Relaxed structures: Fm-3m Al(111) on P63/mmc NiAs(10-10)

10 cells of Al(111) on 4 of NiAs(10-10), with [1-21] along [0001]; the film is strained by +2.6% and +2.2% in the plane and −1.8% along its normal. The learned potential PET-MAD placed the film on the substrate, for up to three pairs of terminations. DFT then relaxed up to 6 Å on each side of the interface, with the rest of the substrate held and the rest of the film rigid, and the same atoms of each slab alone.

The interface (Al60As32Ni32), relaxed in r2SCAN+rVV10:
124
Lattice="0 4.9992 0 -14.3738 0 0 0 0 38.4" pbc="T T F"
As -10.781 1.246 7.04
As -7.188 1.246 7.04
As -3.594 1.246 7.04
As 0 1.246 7.04
Ni -12.58 0.036 8.095
Ni -8.987 0.036 8.095
Ni -5.393 0.036 8.095
Ni -1.8 0.036 8.095
Ni -12.576 2.457 8.092
Ni -8.983 2.457 8.092
Ni -5.39 2.457 8.092
Ni -1.796 2.457 8.092
As -10.782 3.748 8.889
As -7.189 3.748 8.889
As -3.595 3.748 8.889
As -0.002 3.748 8.889
As -12.577 1.25 10.084
As -8.983 1.25 10.084
As -5.39 1.25 10.084
As -1.797 1.25 10.084
Ni -10.779 2.506 11.051
Ni -7.186 2.506 11.051
Ni -3.592 2.506 11.051
Ni 0.001 2.506 11.051
Ni -10.781 4.992 11.051
Ni -7.188 4.992 11.051
Ni -3.595 4.992 11.051
Ni -0.001 4.992 11.051
As -12.577 3.749 12.078
As -8.984 3.749 12.078
As -5.39 3.749 12.078
As -1.797 3.749 12.078
As -10.78 1.25 13.115
As -7.187 1.25 13.115
As -3.594 1.25 13.115
As 0 1.25 13.115
Ni -5.421 0.017 14.138
Ni -1.769 0.019 14.137
Ni -12.605 2.486 14.143
Ni -8.958 2.484 14.142
Ni -12.551 4.987 14.146
Ni -9.007 4.985 14.146
Ni -5.37 2.516 14.153
Ni -1.814 2.518 14.153
As -10.78 3.673 15.136
As -3.594 3.836 15.123
As -14.37 3.764 15.159
As -7.191 3.754 15.16
As -12.583 1.23 16.234
As -8.979 1.229 16.234
As -5.404 1.259 16.235
As -1.784 1.259 16.235
Ni -3.596 2.506 17.026
Ni -10.784 4.989 17.071
Ni -7.152 0.005 17.215
Ni -3.593 0.015 17.248
Ni -0.035 0.006 17.228
Ni -14.341 2.498 17.177
Ni -10.779 2.48 17.247
Ni -7.222 2.496 17.192
As -1.813 3.734 18.147
As -12.555 3.733 18.175
As -9.007 3.737 18.173
As -5.375 3.735 18.15
Al -3.575 0.109 19.885
Al -10.763 2.487 19.902
Al -6.494 0.137 20.022
Al -0.65 0.136 20.007
Al -13.705 2.474 20.081
Al -7.812 2.474 20.061
Al -12.171 0.163 20.17
Al -9.345 0.164 20.174
Al -4.97 2.455 20.234
Al -2.17 2.454 20.236
Al -13.657 4.238 22.32
Al -10.759 4.219 22.324
Al -7.862 4.235 22.319
Al -4.995 4.271 22.317
Al -2.148 4.272 22.316
Al -6.463 1.74 22.419
Al -0.683 1.737 22.422
Al -12.184 1.782 22.386
Al -9.332 1.784 22.384
Al -3.572 1.723 22.456
Al -13.634 0.898 24.644
Al -10.759 0.898 24.644
Al -7.884 0.898 24.644
Al -5.009 0.898 24.644
Al -2.135 0.898 24.644
Al -12.196 3.397 24.644
Al -9.322 3.397 24.644
Al -6.447 3.397 24.644
Al -3.572 3.397 24.644
Al -0.697 3.397 24.644
Al -12.196 0.065 26.9
Al -9.322 0.065 26.9
Al -6.447 0.065 26.9
Al -3.572 0.065 26.9
Al -0.697 0.065 26.9
Al -13.634 2.564 26.9
Al -10.759 2.564 26.9
Al -7.884 2.564 26.9
Al -5.009 2.564 26.9
Al -2.135 2.564 26.9
Al -12.195 1.726 29.153
Al -9.32 1.726 29.153
Al -6.445 1.726 29.153
Al -3.571 1.726 29.153
Al -0.696 1.726 29.153
Al -13.632 4.225 29.153
Al -10.757 4.225 29.153
Al -7.883 4.225 29.153
Al -5.008 4.225 29.153
Al -2.133 4.225 29.153
Al -13.636 0.888 31.438
Al -10.762 0.888 31.438
Al -7.887 0.888 31.438
Al -5.012 0.888 31.438
Al -2.137 0.888 31.438
Al -12.199 3.387 31.438
Al -9.324 3.387 31.438
Al -6.449 3.387 31.438
Al -3.575 3.387 31.438
Al -0.7 3.387 31.438

The strained slab of Fm-3m Al(111) alone (Al60), relaxed in r2SCAN+rVV10:
60
Lattice="0 4.9992 0 -14.3738 0 0 0 0 25.6" pbc="T T F"
Al -12.197 0.119 7.066
Al -9.322 0.119 7.066
Al -6.447 0.119 7.066
Al -3.572 0.119 7.066
Al -0.698 0.119 7.066
Al -13.634 2.618 7.066
Al -10.759 2.618 7.066
Al -7.884 2.618 7.066
Al -5.01 2.618 7.066
Al -2.135 2.618 7.066
Al -12.197 1.777 9.384
Al -9.322 1.777 9.384
Al -6.447 1.777 9.384
Al -3.573 1.777 9.384
Al -0.698 1.777 9.384
Al -13.634 4.276 9.384
Al -10.759 4.276 9.384
Al -7.885 4.276 9.384
Al -5.01 4.276 9.384
Al -2.135 4.276 9.384
Al -13.634 0.94 11.672
Al -10.759 0.94 11.672
Al -7.885 0.94 11.672
Al -5.01 0.94 11.672
Al -2.135 0.94 11.672
Al -12.197 3.44 11.672
Al -9.322 3.44 11.672
Al -6.447 3.44 11.672
Al -3.573 3.44 11.672
Al -0.698 3.44 11.672
Al -12.197 0.107 13.928
Al -9.322 0.107 13.928
Al -6.447 0.107 13.928
Al -3.573 0.107 13.928
Al -0.698 0.107 13.928
Al -13.634 2.607 13.928
Al -10.759 2.607 13.928
Al -7.885 2.607 13.928
Al -5.01 2.607 13.928
Al -2.135 2.607 13.928
Al -12.195 1.768 16.181
Al -9.32 1.768 16.181
Al -6.446 1.768 16.181
Al -3.571 1.768 16.181
Al -0.696 1.768 16.181
Al -13.633 4.268 16.181
Al -10.758 4.268 16.181
Al -7.883 4.268 16.181
Al -5.008 4.268 16.181
Al -2.134 4.268 16.181
Al -13.637 0.93 18.466
Al -10.762 0.93 18.466
Al -7.887 0.93 18.466
Al -5.013 0.93 18.466
Al -2.138 0.93 18.466
Al -12.199 3.43 18.466
Al -9.325 3.43 18.466
Al -6.45 3.43 18.466
Al -3.575 3.43 18.466
Al -0.7 3.43 18.466
